Relaxed crystal structures

BaSnS3 (Pnma), relaxed in HSEsol:
{"group": "Pnma", "cell": {"a": 8.452, "b": 3.898, "c": 14.461}, "sites": [["Ba", "4c", 0.0773, 0.25, 0.1738], ["Sn", "4c", 0.3321, 0.25, 0.9429], ["S", "4c", 0.2104, 0.25, 0.7905], ["S", "4c", 0.3389, 0.25, 0.5023], ["S", "4c", 0.4723, 0.25, 0.1005]]}

BaTiS3 (P63mc), relaxed in HSEsol:
{"group": "P6_3mc", "cell": {"a": 6.689, "c": 5.772}, "sites": [["Ba", "2b", "1/3", "2/3", 0.755], ["Ti", "2a", 0, 0, 0.0424], ["S", "6c", 0.1662, 0.8338, 0.2594]]}

BaTaS3 (P63/mmc), relaxed in HSEsol:
{"group": "P6_3/mmc", "cell": {"a": 6.818, "c": 5.646}, "sites": [["Ba", "2c", "1/3", "2/3", 0.25], ["Ta", "2a", 0, 0, 0], ["S", "6h", 0.8291, 0.6582, 0.25]]}

BaGa2SnS6 (P1), relaxed in HSEsol:
{"group": "P1", "cell": {"a": 6.247, "b": 6.293, "c": 6.425, "alpha": 98.54, "beta": 102.98, "gamma": 98.89}, "sites": [["Ba", "1a", 0, 0, 0], ["Sn", "1a", 0.2019, 0.4582, 0.5836], ["Ga", "1a", 0.6192, 0.1588, 0.4299], ["Ga", "1a", 0.4877, 0.5929, 0.1711], ["S", "1a", 0.4359, 0.7436, 0.8644], ["S", "1a", 0.8721, 0.3948, 0.7133], ["S", "1a", 0.7586, 0.8494, 0.4061], ["S", "1a", 0.5617, 0.2555, 0.1024], ["S", "1a", 0.138, 0.5504, 0.2311], ["S", "1a", 0.2885, 0.1027, 0.522]]}

BaAg2SnS4 (I222), relaxed in HSEsol:
{"group": "I222", "cell": {"a": 7.114, "b": 6.787, "c": 8.089}, "sites": [["Ba", "2a", 0, 0, 0], ["Sn", "2c", 0, 0, 0.5], ["Ag", "4j", 0, 0.5, 0.3055], ["S", "8k", 0.1933, 0.2031, 0.33]]}

BaAu2SnS4 (I222), relaxed in HSEsol:
{"group": "I222", "cell": {"a": 7.816, "b": 6.496, "c": 8.115}, "sites": [["Ba", "2a", 0, 0, 0], ["Sn", "2c", 0, 0, 0.5], ["Au", "4j", 0, 0.5, 0.3191], ["S", "8k", 0.1729, 0.2114, 0.3225]]}

Ba5Ta4S15 (C2/c), relaxed in r2SCAN:
{"group": "C2/c", "cell": {"a": 13.201, "b": 11.87, "c": 15.292, "beta": 95.32}, "sites": [["Ba", "8f", 0.0932, 0.6718, 0.0427], ["Ba", "8f", 0.3114, 0.3295, 0.1507], ["Ba", "4e", 0, 0.1596, 0.25], ["Ta", "8f", 0.1776, 0.0005, 0.0798], ["Ta", "8f", 0.3841, -0.0033, 0.2081], ["S", "8f", 0.1104, 0.1753, 0.0508], ["S", "8f", 0.1639, 0.9139, 0.9467], ["S", "8f", 0.0524, 0.9138, 0.1512], ["S", "8f", 0.2969, 0.8344, 0.1512], ["S", "8f", 0.3597, 0.0743, 0.0591], ["S", "8f", 0.2388, 0.0841, 0.2456], ["S", "4e", 0, 0.6601, 0.25], ["S", "8f", 0.5564, 0.9138, 0.1547]]}

Ba7Ta6S21 (C2/c), relaxed in r2SCAN:
{"group": "C2/c", "cell": {"a": 13.073, "b": 11.918, "c": 23.099, "beta": 111.7}, "sites": [["Ba", "8f", 0.9291, 0.671, 0.0285], ["Ba", "8f", 0.7806, 0.3344, 0.0977], ["Ba", "8f", 0.6387, 0.6684, 0.1684], ["Ba", "4e", 0, 0.8381, 0.25], ["Ta", "8f", 0.8732, -0.0077, 0.0624], ["Ta", "8f", 0.7199, 0.0112, 0.1451], ["Ta", "8f", 0.5662, -0.0034, 0.2143], ["S", "8f", 0.9205, 0.1705, 0.0388], ["S", "8f", 0.8067, 0.9112, 0.9656], ["S", "8f", 0.043, 0.9135, 0.1073], ["S", "8f", 0.786, 0.84, 0.1085], ["S", "8f", 0.6727, 0.0811, 0.0404], ["S", "8f", 0.8995, 0.0847, 0.1751], ["S", "8f", 0.6426, 0.1686, 0.1807], ["S", "8f", 0.5279, 0.9207, 0.1095], ["S", "8f", 0.7534, 0.9145, 0.2454], ["S", "4e", 0, 0.3293, 0.25], ["S", "8f", 0.3849, 0.0847, 0.1822]]}

Ba5Ta4S15 (P63/mmc), relaxed in HSEsol:
{"group": "P6_3/mmc", "cell": {"a": 6.768, "c": 28.656}, "sites": [["Ba", "2d", "2/3", "1/3", 0.25], ["Ba", "4f", "1/3", "2/3", 0.1455], ["Ba", "4f", "2/3", "1/3", 0.0454], ["Ta", "4e", 0, 0, 0.085], ["Ta", "4e", 0, 0, 0.1946], ["S", "6h", 0.1648, 0.3296, 0.25], ["S", "12k", 0.8334, 0.6668, 0.1488], ["S", "12k", 0.1734, 0.3468, 0.0507]]}

BaHg3S4 (I222), relaxed in HSEsol:
{"group": "I222", "cell": {"a": 7.674, "b": 6.81, "c": 7.958}, "sites": [["Ba", "2a", 0, 0, 0], ["Hg", "2c", 0, 0, 0.5], ["Hg", "4j", 0, 0.5, 0.3034], ["S", "8k", 0.1833, 0.2264, 0.3149]]}

Ba5Nb4S15 (P63/mmc), relaxed in HSEsol:
{"group": "P6_3/mmc", "cell": {"a": 6.758, "c": 28.537}, "sites": [["Ba", "2d", "2/3", "1/3", 0.25], ["Ba", "4f", "1/3", "2/3", 0.1483], ["Ba", "4f", "2/3", "1/3", 0.047], ["Nb", "4e", 0, 0, 0.0841], ["Nb", "4e", 0, 0, 0.1941], ["S", "6h", 0.1656, 0.3312, 0.25], ["S", "12k", 0.8326, 0.6652, 0.1487], ["S", "12k", 0.1738, 0.3476, 0.0505]]}

BaTiS3 (P63/mmc), relaxed in r2SCAN:
{"group": "P6_3/mmc", "cell": {"a": 6.832, "c": 11.38}, "sites": [["Ba", "2a", 0, 0, 0], ["Ba", "2c", "1/3", "2/3", 0.25], ["Ti", "4f", "1/3", "2/3", 0.6185], ["S", "6g", 0.5, 0, 0], ["S", "6h", 0.8289, 0.6578, 0.25]]}

BaTiS3 (Cmc21), relaxed in r2SCAN:
{"group": "Cmc2_1", "cell": {"a": 6.811, "b": 11.919, "c": 11.473}, "sites": [["Ba", "4a", 0, 0.0159, 0], ["Ba", "4a", 0, 0.316, 0.2569], ["Ti", "4a", 0, 0.3396, 0.9053], ["Ti", "4a", 0, 0.3432, 0.6388], ["S", "4a", 0, 0.1842, 0.7748], ["S", "4a", 0, 0.4673, 0.4786], ["S", "8b", 0.245, 0.4246, 0.746], ["S", "8b", 0.2458, 0.2189, 0.5184]]}

Ba5Ta4S15 (C2/c), relaxed in HSEsol:
{"group": "C2/c", "cell": {"a": 13.073, "b": 11.692, "c": 14.969, "beta": 95.9}, "sites": [["Ba", "8f", 0.0938, 0.6714, 0.0429], ["Ba", "8f", 0.3123, 0.3274, 0.1508], ["Ba", "4e", 0, 0.1557, 0.25], ["Ta", "8f", 0.177, 0.0001, 0.079], ["Ta", "8f", 0.3839, -0.0051, 0.2088], ["S", "8f", 0.1097, 0.1772, 0.051], ["S", "8f", 0.1602, 0.9136, 0.9435], ["S", "8f", 0.0529, 0.9123, 0.1526], ["S", "8f", 0.2947, 0.8325, 0.1503], ["S", "8f", 0.3584, 0.0737, 0.0575], ["S", "8f", 0.2389, 0.084, 0.2465], ["S", "4e", 0, 0.6603, 0.25], ["S", "8f", 0.5536, 0.9118, 0.1525]]}

Ba5Ta4S15 (R-3m), relaxed in HSEsol:
{"group": "R-3m", "cell": {"a": 6.773, "c": 42.658}, "sites": [["Ba", "3b", 0, 0, 0.5], ["Ba", "6c", 0, 0, 0.2344], ["Ba", "6c", 0, 0, 0.3633], ["Ta", "6c", 0, 0, 0.0571], ["Ta", "6c", 0, 0, 0.1313], ["S", "9d", 0.5, 0, 0.5], ["S", "18h", 0.1655, 0.8345, 0.1001], ["S", "18h", 0.8267, 0.1733, 0.0342]]}
